Relaxed crystal structures

Rh2CdGe (Fm-3m), relaxed in r2SCAN:
{"group": "Fm-3m", "cell": {"a": 6.214}, "sites": [["Rh", "8c", 0.25, 0.25, 0.25], ["Cd", "4a", 0, 0, 0], ["Ge", "4b", 0.5, 0.5, 0.5]]}

Ba2Rh3 (P-3m1), relaxed in r2SCAN:
{"group": "P-3m1", "cell": {"a": 4.489, "c": 9.276}, "sites": [["Ba", "2d", "1/3", "2/3", 0.2339], ["Rh", "1b", 0, 0, 0.5], ["Rh", "2d", "1/3", "2/3", 0.5382]]}

BaRh (P-3m1), relaxed in r2SCAN:
{"group": "P-3m1", "cell": {"a": 4.49, "c": 13.224}, "sites": [["Ba", "1a", 0, 0, 0], ["Ba", "2d", "1/3", "2/3", 0.3122], ["Rh", "1b", 0, 0, 0.5], ["Rh", "2d", "1/3", "2/3", 0.5262]]}
